Relaxed point defects in AcRbTa2O7 (P4/mmm)

Each is one defect in a periodic cell, named by the atoms that it adds and removes. Nearby atoms may have rearranged, and its site needn't be the most stable one. Unless it was free, the lattice is the bulk crystal's, which may come from another functional.

O in place of one Ta atom (Ac8O57Rb8Ta15, charge -2, atomic moments summing to 0.9 μB), loosely relaxed in r2SCAN:
88
Lattice="7.7952 7.7952 0 -7.7952 7.7952 0 0 0 11.3417" pbc="T T T"
Ac 0.101 3.863 0.035
Ac -3.895 3.953 0.001
Ac 3.897 7.735 0.003
Ac -7.692 7.825 0.041
Ac 0.01 7.802 0
Ac 0.008 11.677 0.001
O -1.703 1.962 0.067
Ac -3.969 7.853 0.096
Ac -3.959 11.626 0.092
O 1.96 4.041 1.763
O -5.841 7.65 1.791
O -3.787 9.738 1.76
O 3.923 9.74 1.849
O 0.006 5.897 1.868
O -1.924 7.787 1.914
O 1.976 7.805 1.931
O 5.902 7.795 1.945
O -1.929 11.692 1.95
O 1.977 11.678 1.893
O 0.006 13.58 1.862
O 0.043 1.949 1.952
O -1.898 3.891 1.978
O -3.87 5.791 2.007
O 3.926 5.9 2.008
O -0.001 9.743 2.005
Ta -1.922 5.854 2.349
Ta 1.925 9.743 2.327
Ta 5.814 9.74 2.35
Ta -1.921 13.63 2.347
Ta 1.952 5.806 2.372
Ta -5.844 5.88 2.372
Ta -2.023 9.737 2.379
O 1.318 1.949 2.913
O 1.063 1.958 4.137
O -1.882 5.88 4.142
O 5.825 9.732 4.139
O 2.015 9.757 4.122
O -1.877 13.63 4.141
O 1.887 5.725 4.17
O -5.915 5.944 4.172
O -2.116 9.725 4.178
Rb 3.86 7.776 5.624
Rb 0.009 11.663 5.648
Rb 3.865 11.702 5.624
Rb -3.861 7.743 5.719
Rb 0 7.82 5.661
Rb -3.847 11.737 5.716
Rb -0.079 4.034 5.862
Rb -0.08 15.452 5.861
O -5.698 9.761 7.087
O -1.902 5.863 7.22
O 1.896 5.911 7.187
O -1.961 9.724 7.196
O 5.654 9.722 7.177
O 2.105 9.75 7.193
O 1.89 13.525 7.184
O -1.907 13.632 7.221
Ta -5.814 9.741 8.913
Ta 5.851 9.737 8.949
Ta -1.936 5.847 9.016
Ta 1.961 5.853 8.983
Ta -1.931 9.737 8.992
Ta 1.994 9.74 8.979
Ta -1.936 13.632 9.017
Ta 1.959 13.622 8.979
O 0.001 1.934 9.108
O 1.964 3.909 9.317
O -3.881 5.807 9.313
O 3.915 5.85 9.324
O -5.812 7.774 9.253
O 0.046 9.724 9.282
O -1.927 3.878 9.39
O 0.016 5.845 9.449
O -1.927 7.787 9.413
O 1.993 7.808 9.369
O 5.855 7.804 9.422
O -3.864 9.749 9.418
O -1.901 11.689 9.377
O 1.969 11.667 9.408
O 0.016 13.65 9.452
O 3.933 9.747 9.556
O 1.841 1.918 11.032
O -5.749 5.801 11.25
O -2.012 5.815 11.334
O 5.779 5.824 11.334
O 2.037 5.933 11.258
O 1.868 9.718 11.339
O -1.791 9.759 11.271

Rb in place of one O atom (Ac8O55Rb9Ta16, charge +1), loosely relaxed in r2SCAN:
88
Lattice="7.7952 7.7952 0 -7.7952 7.7952 0 0 0 11.3417" pbc="T T T"
O -3.918 9.728 1.835
O 3.918 9.727 1.835
O -1.995 11.678 1.841
O 1.995 11.678 1.843
O -1.901 3.918 1.874
O 1.901 3.918 1.875
O -3.874 5.863 1.865
O 0 5.88 1.917
O 3.874 5.864 1.864
O -1.948 7.805 1.921
O 1.948 7.805 1.92
O 0 13.579 1.923
O -5.939 7.807 1.956
O 5.94 7.807 1.958
O 0 9.778 1.982
Ta -1.913 1.993 2.271
Ta 1.912 1.993 2.272
Ta -5.814 5.817 2.264
Ta 5.813 5.817 2.263
Ta -1.935 5.868 2.334
Ta 1.934 5.869 2.334
Ta -1.964 9.746 2.325
Ta 1.963 9.745 2.324
O -1.788 2.04 4.049
O 1.785 2.038 4.05
O -1.952 5.854 4.114
O 1.951 5.855 4.114
O -2.026 9.762 4.107
O 2.025 9.761 4.106
O -2.023 13.563 4.051
O 2.022 13.565 4.052
Rb -0.002 15.497 4.193
Rb -3.892 3.92 5.637
Rb 0.001 3.915 5.597
Rb 3.895 3.921 5.638
Rb -0.002 7.778 5.624
Rb 0.001 11.621 5.634
Rb -3.847 7.804 5.65
Rb 3.844 7.803 5.651
Rb 0.001 0.034 7.12
O -1.976 5.87 7.146
O 1.976 5.871 7.146
O -5.747 9.782 7.204
O -1.99 9.785 7.17
O 1.991 9.783 7.17
O 5.748 9.783 7.204
O -1.972 13.608 7.217
O 1.973 13.608 7.217
Ta -1.944 5.871 8.926
Ta 1.944 5.871 8.926
Ta -1.983 1.992 8.989
Ta 1.984 1.992 8.99
Ta -5.817 5.826 9.006
Ta 5.817 5.826 9.006
Ta -1.946 9.752 8.951
Ta 1.946 9.752 8.951
O 0 1.949 9.288
O 0 5.878 9.325
O -5.849 7.807 9.349
O -1.971 7.809 9.344
O 1.971 7.809 9.345
O 5.849 7.807 9.348
O 0 9.754 9.32
O -1.945 3.927 9.387
O 1.945 3.927 9.386
O -3.882 5.848 9.4
O 3.882 5.848 9.399
O -1.956 11.689 9.43
O 1.956 11.689 9.429
O 0 13.657 9.368
O -3.888 9.766 9.454
O 3.888 9.766 9.453
Ac 0 0.029 11.31
O -1.87 1.956 11.312
O 1.87 1.958 11.312
Ac -3.879 3.913 11.308
Ac 0 3.935 11.29
Ac 3.878 3.914 11.308
O -5.831 5.88 11.316
O -1.925 5.884 11.299
O 1.924 5.881 11.299
O 5.831 5.882 11.316
Ac -3.865 7.802 11.307
Ac 0 7.81 11.311
Ac 3.863 7.802 11.306
O -1.885 9.711 11.312
O 1.885 9.713 11.312
Ac 0 11.658 11.319

Rb in place of one O atom (Ac8O55Rb9Ta16, charge +3), loosely relaxed in r2SCAN:
88
Lattice="7.7952 7.7952 0 -7.7952 7.7952 0 0 0 11.3417" pbc="T T T"
O -1.912 1.947 0.025
O 1.95 5.811 0.023
O -5.845 5.881 0.021
Ac 0.02 7.819 0.023
Ac 3.876 7.818 0.023
O -1.984 9.742 0.024
O 1.945 9.748 0.047
Ac 0.022 11.67 0.022
Ac 3.874 11.672 0.022
Ta 1.945 1.952 1.708
O -1.943 3.9 1.943
O -0.004 5.841 1.942
O 3.901 5.841 1.943
O -3.894 5.851 1.942
O -1.957 7.79 1.945
O 5.852 7.79 1.945
O -1.956 11.695 1.944
O -0.003 13.646 1.942
O 0.043 1.948 1.99
O 1.949 3.856 1.982
O -5.846 7.839 1.97
O 1.948 7.792 1.985
O -3.944 9.743 1.977
O -0.008 9.744 2
O 3.901 9.744 1.992
O 1.948 11.698 1.994
Ta -5.846 5.848 2.367
Ta -1.949 5.844 2.395
Ta 1.949 5.849 2.368
Ta -1.953 9.742 2.368
Ta 1.947 9.744 2.409
Ta 5.844 9.742 2.368
Ta -1.948 13.64 2.395
O -1.832 1.945 4.149
O 1.95 5.727 4.148
O -5.845 5.996 4.147
O -2.101 9.739 4.148
O -1.949 5.838 4.174
O 1.949 9.737 4.19
O -1.946 13.637 4.174
Rb -5.774 9.666 4.609
Rb 0.08 7.866 5.667
Rb 3.821 7.873 5.667
Rb 0.074 11.62 5.667
Rb 3.826 11.612 5.666
Rb -0.26 4.158 5.822
Rb 4.168 4.19 5.838
Rb 7.501 7.525 5.838
Rb -3.59 7.49 5.858
O 1.943 1.958 7.106
O -1.928 5.832 7.197
O 5.846 5.85 7.196
O 1.949 5.875 7.199
O -1.931 9.748 7.196
O 1.95 9.749 7.211
O 5.824 9.749 7.199
O 1.949 13.628 7.196
Ta 1.947 1.952 8.892
Ta -5.846 5.844 8.975
Ta -1.945 5.844 8.976
Ta 5.847 5.847 8.976
Ta 1.949 5.853 8.977
Ta -1.946 9.745 8.974
Ta 1.948 9.746 8.989
Ta 5.841 9.745 8.977
O 0.016 1.95 9.382
O -1.948 3.899 9.402
O 1.949 3.883 9.379
O -3.894 5.848 9.393
O -0.001 5.847 9.404
O 3.901 5.847 9.399
O -5.847 7.814 9.38
O -1.95 7.792 9.391
O 1.949 7.796 9.435
O 5.847 7.793 9.396
O -3.916 9.745 9.382
O -0.003 9.745 9.433
O 3.899 9.745 9.437
O -1.95 11.696 9.397
O 1.949 11.696 9.431
O -0.002 13.643 9.398
O 1.943 1.954 11.232
Ac -0.116 4.014 11.281
Ac 4.013 4.014 11.279
O -1.95 5.847 11.322
O 5.847 5.846 11.322
Ac -3.782 7.679 11.278
Ac 7.679 7.679 11.28

Rb in place of one O atom (Ac8O55Rb9Ta16, charge +2, atomic moments summing to 0.5 μB), loosely relaxed in r2SCAN:
88
Lattice="7.7952 7.7952 0 -7.7952 7.7952 0 0 0 11.3417" pbc="T T T"
O -1.768 1.96 0.042
O 1.768 1.961 0.042
O -1.872 3.916 1.867
O 1.872 3.916 1.868
O -3.878 5.866 1.884
O 0 5.903 1.898
O 3.877 5.866 1.884
O -5.969 7.817 1.948
O -1.96 7.811 1.937
O 1.96 7.811 1.936
O 5.968 7.817 1.949
O -3.898 9.739 1.854
O 3.898 9.739 1.854
O -1.992 11.675 1.857
O 1.992 11.675 1.859
O 0 13.579 1.899
O 0 9.776 1.99
Ta -5.779 9.781 2.235
Ta 5.779 9.781 2.235
Ta -1.931 5.866 2.342
Ta 1.93 5.866 2.342
Ta -1.931 9.743 2.348
Ta 1.931 9.743 2.348
Ta -1.974 13.606 2.272
Ta 1.974 13.607 2.272
O -1.813 2.04 4.011
O 1.812 2.039 4.011
O -1.937 5.841 4.118
O 1.935 5.842 4.118
O -2.004 9.763 4.124
O 2.002 9.762 4.124
O -2 13.577 4.056
O 1.999 13.577 4.056
Rb 0 15.536 4.174
Rb -3.9 3.923 5.639
Rb 0 3.921 5.572
Rb 3.901 3.923 5.64
Rb 0 7.77 5.643
Rb -3.841 7.792 5.655
Rb 3.84 7.792 5.656
Rb 0.001 11.631 5.656
Rb 0 0.032 7.101
O -1.958 5.856 7.134
O 1.958 5.857 7.135
O -5.728 9.781 7.201
O -2.033 9.786 7.176
O 2.034 9.785 7.176
O 5.729 9.781 7.201
O -1.965 13.613 7.206
O 1.965 13.613 7.206
Ta -1.942 5.866 8.91
Ta 1.942 5.866 8.91
Ta -1.982 1.991 8.978
Ta 1.982 1.991 8.977
Ta -5.815 5.825 8.99
Ta 5.815 5.825 8.99
Ta -1.954 9.75 8.951
Ta 1.954 9.75 8.951
O 0 1.948 9.262
O 0 5.864 9.34
O -1.969 7.805 9.336
O 1.969 7.804 9.336
O 0 9.755 9.301
O -1.953 3.923 9.399
O 1.952 3.923 9.398
O -3.881 5.848 9.38
O 3.88 5.848 9.38
O -5.847 7.809 9.358
O 5.847 7.809 9.358
O -1.957 11.691 9.424
O 1.957 11.691 9.423
O 0 13.666 9.375
O -3.9 9.764 9.502
O 3.9 9.764 9.502
Ac -3.901 3.937 11.295
Ac 3.9 3.937 11.295
Ac 0 3.969 11.269
O -5.808 5.866 11.312
O -1.953 5.899 11.298
O 1.953 5.897 11.298
O 5.808 5.867 11.312
Ac -3.84 7.776 11.288
Ac 0.001 7.81 11.303
Ac 3.839 7.776 11.288
O -1.874 9.708 11.321
O 1.874 9.71 11.321
Ac 0 11.652 11.311
Ac 0 15.58 11.283

Ac in place of one O atom (Ac9O55Rb8Ta16, charge +3), loosely relaxed in r2SCAN:
88
Lattice="7.7952 7.7952 0 -7.7952 7.7952 0 0 0 11.3417" pbc="T T T"
O -1.851 1.982 0.038
O 1.85 1.982 0.038
O -5.792 5.862 0.021
O 5.791 5.862 0.021
O -1.89 3.923 1.94
O 1.89 3.923 1.941
O -3.865 5.873 1.942
O -0.001 5.872 1.9
O 3.864 5.873 1.942
O -6.006 7.799 1.941
O -1.925 7.803 1.911
O 1.925 7.803 1.91
O 6.006 7.799 1.94
O -3.914 9.683 1.865
O 3.914 9.682 1.864
O -2.014 11.666 1.895
O 2.014 11.666 1.896
O 0 13.598 1.867
O 0 9.785 1.985
Ta -1.94 2.02 2.203
Ta 1.94 2.02 2.203
Ta 5.791 5.79 2.189
Ta 2.003 13.585 2.189
Ta 1.951 9.727 2.35
Ta -1.916 5.888 2.368
Ta 1.915 5.888 2.368
Ta -1.951 9.727 2.35
Ac -0.001 15.536 3.924
O -1.614 1.854 3.996
O 1.612 1.854 3.997
O -1.795 13.762 4.007
O 1.793 13.762 4.007
O -1.911 5.887 4.144
O 1.91 5.888 4.143
O -2.01 9.736 4.128
O 2.008 9.734 4.127
Rb 0.001 3.989 5.621
Rb -3.916 3.942 5.674
Rb 3.917 3.942 5.675
Rb -3.772 7.807 5.682
Rb 0 7.792 5.656
Rb 3.771 7.806 5.683
Rb 0.001 11.557 5.653
Rb 0 0.032 7.104
O -1.97 5.852 7.146
O 1.97 5.852 7.146
O -5.747 9.773 7.181
O -2.01 9.798 7.174
O 2.01 9.797 7.174
O 5.747 9.774 7.181
O -1.957 13.616 7.204
O 1.957 13.616 7.204
Ta -1.943 5.867 8.923
Ta 1.943 5.866 8.923
Ta -1.949 9.752 8.95
Ta 1.948 9.752 8.95
Ta -1.983 1.99 8.96
Ta 1.983 1.99 8.96
Ta -5.819 5.827 8.988
Ta 5.818 5.827 8.988
O 0 1.941 9.29
O 0 5.873 9.341
O -1.972 7.807 9.344
O 1.972 7.808 9.344
O 0 9.754 9.317
O -1.947 3.914 9.385
O 1.946 3.914 9.385
O -3.889 5.842 9.385
O 3.888 5.842 9.385
O -5.847 7.809 9.367
O 5.847 7.809 9.367
O -1.956 11.696 9.431
O 1.955 11.696 9.43
O 0 13.661 9.395
O -3.899 9.765 9.467
O 3.899 9.765 9.467
Ac 0 0.027 11.268
Ac -3.879 3.92 11.286
Ac 3.877 3.92 11.286
Ac 0.001 3.983 11.268
O -1.957 5.867 11.305
O 1.957 5.866 11.305
Ac -3.827 7.789 11.294
Ac 0 7.807 11.304
Ac 3.825 7.789 11.294
O -1.892 9.727 11.315
O 1.892 9.728 11.315
Ac 0.001 11.622 11.304

Ac in place of one O atom (Ac9O55Rb8Ta16, charge +5), loosely relaxed in r2SCAN:
88
Lattice="7.7952 7.7952 0 -7.7952 7.7952 0 0 0 11.3417" pbc="T T T"
O -1.944 5.844 0.035
O 1.973 9.722 0.001
O -5.904 5.991 0.113
O -5.819 9.721 0.051
O -2.099 9.8 0.115
Ta 1.898 2 1.903
O -1.962 3.879 1.931
O 0.015 5.87 1.931
O 3.882 5.862 1.936
O -3.914 5.954 1.91
O -2.07 7.811 1.917
O 5.823 7.808 1.935
O 0.002 9.758 1.923
O 1.929 11.688 1.921
O -0.01 1.956 2.015
O 1.928 3.91 2.006
O 1.932 7.81 1.952
O 3.884 9.765 1.96
O -1.974 11.737 2.007
O -0.044 13.67 2.01
Ta -1.889 5.783 2.185
O -5.809 7.87 2.207
O -3.976 9.72 2.223
Ta -1.895 9.817 2.264
Ta 1.877 13.586 2.266
Ta 1.966 5.889 2.401
Ta 5.799 5.894 2.441
Ta 1.959 9.733 2.395
Ta 5.806 9.724 2.402
Ac -3.799 7.696 3.934
O -2.125 6.014 4.01
O -5.609 5.973 4.07
O -2.073 9.503 4.07
O 1.951 5.865 4.172
O 5.768 5.921 4.207
O 5.822 9.736 4.173
O 1.93 9.759 4.166
Rb -0.164 4.058 5.704
Rb 3.955 4.159 5.744
Rb 7.536 7.736 5.743
Rb 0.118 7.863 5.706
Rb 3.826 7.87 5.699
Rb 3.828 11.578 5.702
Rb 0.001 11.688 5.683
O 1.891 2.007 7.064
Rb -3.903 7.799 7.085
O -1.934 1.995 7.174
O 1.908 5.839 7.172
O -1.953 5.855 7.183
O -1.913 9.792 7.212
O 1.861 9.836 7.216
O -1.932 13.63 7.154
O 1.901 13.608 7.213
Ta 1.897 2.001 8.845
Ta 1.937 5.87 8.942
Ta 5.826 5.867 8.922
Ta 5.825 9.757 8.943
Ta -1.939 5.837 8.957
Ta -1.949 9.797 8.982
Ta 1.922 9.772 8.986
Ta 1.896 13.642 8.984
O -5.852 7.841 9.331
O -3.943 9.75 9.33
O 0.005 1.972 9.418
O -1.959 3.917 9.409
O 1.926 3.895 9.412
O -3.915 5.881 9.4
O -0.018 5.858 9.41
O 3.885 5.858 9.356
O -1.983 7.813 9.398
O 1.918 7.813 9.36
O 5.837 7.808 9.354
O 3.881 9.775 9.361
O -1.966 11.719 9.422
O -0.026 13.659 9.424
O -0.036 9.773 9.501
O 1.921 11.728 9.498
Ac -0.065 3.965 11.242
Ac -3.852 7.748 11.229
Ac 3.949 4.066 11.28
O 1.943 5.856 11.331
O 5.828 5.865 11.332
Ac 7.628 7.743 11.282
Ac 0.077 7.816 11.313
Ac 3.865 7.827 11.324
O 5.836 9.748 11.333
Ac 3.876 11.616 11.315
Ac -0.023 11.718 11.327

Ac in place of one O atom (Ac9O55Rb8Ta16, charge +4, atomic moments summing to 0.8 μB), loosely relaxed in r2SCAN:
88
Lattice="7.7952 7.7952 0 -7.7952 7.7952 0 0 0 11.3417" pbc="T T T"
O -1.947 5.843 0.027
Ac 0.077 7.814 0
Ac 3.866 7.829 0.013
O -5.807 9.709 0.031
Ac 3.878 11.615 -0.001
Ac -0.027 11.72 0.01
O -5.903 5.997 0.098
O -2.106 9.801 0.103
Ta 1.9 1.997 1.862
O -1.958 3.883 1.922
O -3.915 5.94 1.895
O 0.014 5.86 1.914
O 3.882 5.865 1.923
O -2.034 7.811 1.901
O 5.82 7.81 1.933
O 0.001 9.764 1.901
O 1.924 11.692 1.909
O -0.015 1.965 1.979
O 1.929 3.911 1.98
O 1.934 7.809 1.953
O 3.883 9.764 1.95
O -1.967 11.737 2.002
O -0.047 13.664 1.992
Ta -1.897 5.793 2.183
O -5.836 7.867 2.198
O -3.972 9.727 2.213
Ta -1.903 9.813 2.259
Ta 1.878 13.597 2.26
Ta 1.959 5.88 2.398
Ta 5.798 5.893 2.434
Ta 1.954 9.738 2.386
Ta 5.812 9.733 2.398
Ac -3.793 7.692 3.894
O -2.117 6.006 4.018
O -5.611 5.961 4.073
O -2.056 9.504 4.073
O 1.945 5.849 4.175
O 5.769 5.92 4.209
O 5.837 9.744 4.175
O 1.923 9.764 4.164
Rb -0.162 4.056 5.693
Rb 3.945 4.161 5.735
Rb 7.533 7.746 5.734
Rb 0.118 7.861 5.688
Rb 3.816 7.878 5.664
Rb 3.828 11.576 5.685
Rb -0.001 11.69 5.671
O 1.888 2.011 7.076
Rb -3.901 7.799 7.1
O -1.938 1.993 7.187
O 1.91 5.844 7.185
O -1.948 5.85 7.2
O -1.899 9.794 7.222
O 1.855 9.841 7.226
O -1.934 13.631 7.167
O 1.9 13.594 7.222
Ta 1.895 2.003 8.863
Ta 5.825 5.869 8.94
Ta -1.936 5.834 8.981
Ta 1.938 5.873 8.959
Ta -1.945 9.799 8.997
Ta 1.923 9.771 9
Ta 5.822 9.756 8.961
Ta 1.894 13.638 8.997
O -5.85 7.838 9.325
O -3.94 9.748 9.324
O 0.003 1.972 9.424
O -1.958 3.915 9.415
O 1.928 3.897 9.418
O -3.916 5.88 9.401
O -0.016 5.857 9.416
O 3.885 5.857 9.363
O -1.981 7.814 9.401
O 1.916 7.815 9.367
O 5.838 7.809 9.361
O 3.879 9.777 9.367
O -1.967 11.721 9.425
O -0.028 13.66 9.427
O -0.033 9.774 9.512
O 1.92 11.726 9.509
Ac -3.846 7.742 11.24
Ac -0.07 3.969 11.267
Ac 3.951 4.072 11.302
O 1.943 5.86 11.322
O 5.828 5.865 11.325
Ac 7.621 7.741 11.304
O 1.973 9.722 11.338
O 5.832 9.749 11.323

Ac in place of one O atom (Ac9O55Rb8Ta16, charge +2, atomic moments summing to 0.8 μB), loosely relaxed in r2SCAN:
88
Lattice="7.7952 7.7952 0 -7.7952 7.7952 0 0 0 11.3417" pbc="T T T"
O -1.83 1.98 0.025
O 1.83 1.98 0.025
O -5.791 5.865 0.011
O 5.79 5.865 0.011
O -3.921 9.712 1.839
O 3.921 9.711 1.839
O -1.898 3.927 1.93
O 1.897 3.927 1.931
O -3.864 5.865 1.933
O 0 5.877 1.88
O 3.863 5.865 1.933
O -5.971 7.802 1.93
O -1.937 7.803 1.911
O 1.936 7.804 1.91
O 5.971 7.802 1.93
O -2.004 11.667 1.878
O 2.003 11.667 1.878
O 0 13.623 1.855
O 0 9.776 1.99
Ta -1.923 2.013 2.197
Ta 1.922 2.013 2.197
Ta -2.002 13.585 2.185
Ta 2.002 13.585 2.185
Ta -1.959 9.73 2.346
Ta 1.958 9.73 2.345
Ta -1.919 5.884 2.366
Ta 1.919 5.884 2.366
Ac -0.001 15.525 3.9
O -1.617 1.846 4
O 1.615 1.846 4
O -1.793 13.754 4.01
O 1.792 13.754 4.01
O -1.909 5.882 4.148
O 1.908 5.883 4.148
O -2.035 9.75 4.129
O 2.033 9.749 4.129
Rb 0.001 3.983 5.6
Rb -0.001 7.786 5.631
Rb 0.001 11.548 5.632
Rb -3.915 3.944 5.653
Rb 3.917 3.944 5.653
Rb -3.774 7.81 5.662
Rb 3.773 7.81 5.663
Rb 0 0.032 7.095
O -1.962 5.854 7.155
O 1.962 5.854 7.155
O -5.734 9.773 7.189
O -2.022 9.797 7.186
O 2.022 9.797 7.186
O 5.734 9.773 7.189
O -1.953 13.608 7.21
O 1.954 13.608 7.21
Ta -1.942 5.867 8.935
Ta 1.942 5.867 8.935
Ta -1.985 1.99 8.971
Ta 1.985 1.99 8.971
Ta -5.818 5.824 8.998
Ta 5.818 5.824 8.998
Ta -1.951 9.752 8.966
Ta 1.95 9.752 8.966
O 0 1.938 9.274
O 0 9.758 9.312
O -1.944 3.915 9.388
O 1.944 3.916 9.388
O -3.888 5.843 9.385
O 3.888 5.843 9.385
O 0 5.878 9.352
O -5.847 7.808 9.365
O -1.974 7.808 9.351
O 1.973 7.808 9.351
O 5.847 7.808 9.364
O -1.958 11.695 9.44
O 1.958 11.696 9.44
O 0 13.659 9.397
O -3.9 9.766 9.486
O 3.9 9.766 9.485
Ac 0 0.024 11.273
Ac -3.87 3.917 11.316
Ac 3.87 3.917 11.316
Ac 0 3.988 11.29
O -1.965 5.868 11.3
O 1.965 5.867 11.3
Ac -3.831 7.79 11.321
Ac 0 7.808 11.332
Ac 3.83 7.79 11.321
O -1.88 9.721 11.311
O 1.88 9.721 11.311
Ac 0 11.619 11.328

Ac in place of one Rb atom (Ac9O56Rb7Ta16, charge +2), loosely relaxed in r2SCAN:
88
Lattice="7.7952 7.7952 0 -7.7952 7.7952 0 0 0 11.3417" pbc="T T T"
O 2.037 2.038 0.003
O 5.76 5.762 0.003
O 5.756 9.826 0.004
O 2.033 13.55 0.004
O -0.001 1.944 1.779
O -5.851 7.794 1.78
O 5.849 7.794 1.783
O -0.001 13.644 1.78
O -0.001 5.852 1.865
O -1.942 7.794 1.868
O 1.939 7.794 1.864
O -0.001 9.735 1.862
O -1.933 3.879 2.075
O 1.93 3.879 2.076
O -3.916 5.862 2.075
O 3.914 5.863 2.074
O -3.916 9.725 2.075
O 3.914 9.725 2.075
O -1.932 11.709 2.076
O 1.929 11.708 2.078
Ta -1.92 1.919 2.333
Ta 1.918 1.918 2.334
Ta 5.874 5.874 2.333
Ta 1.919 13.67 2.333
Ta -1.944 5.85 2.37
Ta 1.942 5.851 2.371
Ta -1.944 9.737 2.371
Ta 1.941 9.736 2.372
O -1.62 1.619 4.109
O 1.617 1.617 4.109
O -1.878 5.914 4.149
O 1.875 5.918 4.149
O -1.877 9.671 4.149
O 1.873 9.666 4.15
O -1.62 13.968 4.109
O 1.615 13.97 4.109
Ac 0 0 5.557
Rb 0.002 4.077 5.64
Rb -3.715 7.798 5.636
Rb 3.715 7.798 5.637
Rb 0.002 11.511 5.635
Rb -0.002 7.793 5.664
Rb -3.896 3.904 5.778
Rb 3.909 3.911 5.775
O -1.673 1.675 7.175
O 1.667 1.669 7.175
O -1.907 5.89 7.166
O 1.907 5.893 7.165
O -6.125 6.125 7.176
O 6.121 6.122 7.177
O -1.903 9.704 7.164
O 1.903 9.7 7.164
Ta -1.947 5.848 8.948
Ta 1.945 5.849 8.947
Ta -1.946 9.741 8.946
Ta 1.944 9.74 8.946
Ta -1.921 1.921 8.955
Ta 1.919 1.919 8.954
Ta -5.876 5.875 8.956
Ta 5.873 5.874 8.957
O 1.933 3.875 9.248
O -1.936 3.876 9.25
O -3.92 5.859 9.252
O 3.918 5.859 9.253
O -3.92 9.729 9.25
O 3.917 9.729 9.253
O -1.936 11.713 9.252
O 1.933 11.713 9.251
O -0.001 5.852 9.43
O -1.943 7.795 9.427
O 1.941 7.795 9.431
O -0.001 9.737 9.433
O -0.001 1.939 9.51
O -5.857 7.794 9.509
O 5.854 7.795 9.506
O -0.001 13.65 9.509
Ac 0 -0.001 11.327
Ac -3.892 3.902 11.323
Ac -0.006 3.915 11.326
Ac 3.902 3.901 11.323
O -2.033 5.764 11.323
O 2.031 5.756 11.322
Ac -3.881 7.79 11.325
Ac -0.002 7.793 11.326
Ac 3.878 7.79 11.326
O -2.038 9.825 11.323
O 2.036 9.832 11.323
Ac -0.006 11.674 11.325

Ac in place of one Ta atom (Ac9O56Rb8Ta15, charge -2), loosely relaxed in r2SCAN:
88
Lattice="7.7952 7.7952 0 -7.7952 7.7952 0 0 0 11.3417" pbc="T T T"
Ac -7.718 7.806 0.036
O 2.018 9.586 0.006
Ac -3.947 7.839 0.071
O 1.946 4.053 1.495
O -0.148 1.967 1.664
O 0.003 9.757 1.816
O 1.94 11.701 1.758
O -3.898 5.831 1.919
O -0.014 5.862 1.901
O 3.912 5.866 1.898
O -1.924 7.798 1.852
O 5.826 7.79 1.854
O -3.781 9.771 1.865
O -0.001 13.611 1.921
O -1.983 3.912 2
O -5.866 7.696 1.964
O 3.875 9.752 2.049
O -1.905 11.7 1.995
O 1.926 7.803 2.208
Ta -1.941 1.947 2.328
Ta 1.953 5.804 2.274
Ta -1.949 5.858 2.33
Ta 1.928 9.766 2.35
Ta -1.941 13.645 2.336
Ta -1.939 9.746 2.363
Ta 1.946 13.639 2.382
Ac 1.901 2.093 3.078
O 1.952 5.283 4.007
O -1.678 1.905 4.109
O -1.909 5.898 4.119
O 5.84 5.904 4.121
O -1.875 9.676 4.146
O 1.832 9.956 4.128
O 1.957 13.496 4.16
O -5.436 9.303 5.051
Rb 4.068 7.688 5.645
Rb 0.062 7.909 5.637
Rb 3.796 11.574 5.635
Rb -0.097 11.78 5.635
Rb -0.18 4.063 5.8
Rb -3.714 7.471 5.785
Rb -7.599 7.847 6.08
Rb -3.936 11.488 6.071
O 1.874 9.877 7.14
O 1.959 5.771 7.215
O -1.843 5.919 7.219
O 5.818 5.953 7.2
O -1.772 9.638 7.171
O 5.859 9.661 7.205
O 1.964 13.343 7.171
O 1.479 2.509 7.37
Ta -5.844 5.846 8.939
O -5.907 7.81 8.94
Ta 1.931 9.772 8.922
Ta 1.903 1.994 9.016
Ta -1.944 5.868 9.004
Ta 1.948 5.859 9.005
Ta 5.848 5.866 8.989
Ta -1.942 9.739 8.951
Ta 5.827 9.745 8.995
O -3.903 9.811 9.133
O 1.931 7.828 9.202
O -1.963 3.911 9.295
O -3.899 5.871 9.342
O 3.867 9.761 9.286
O -1.933 11.704 9.251
O -0.002 13.647 9.342
O -0.001 5.866 9.421
O 3.896 5.858 9.408
O 0.012 9.761 9.433
O -1.961 7.81 9.462
O 5.832 7.804 9.472
O 1.939 11.686 9.505
O -0.068 1.951 9.561
O 1.945 3.967 9.641
O -5.758 9.518 11.101
O -5.847 6 11.209
O -1.977 9.851 11.234
Ac -3.914 3.914 11.316
Ac -0.056 3.897 11.332
O -1.965 5.763 11.319
O 1.939 6.203 11.314
Ac 0.017 7.827 11.318
Ac 3.89 7.826 11.327
O 5.615 9.859 11.297
Ac -3.862 11.648 11.332
Ac -0.029 11.72 11.304
O -1.918 13.537 11.311
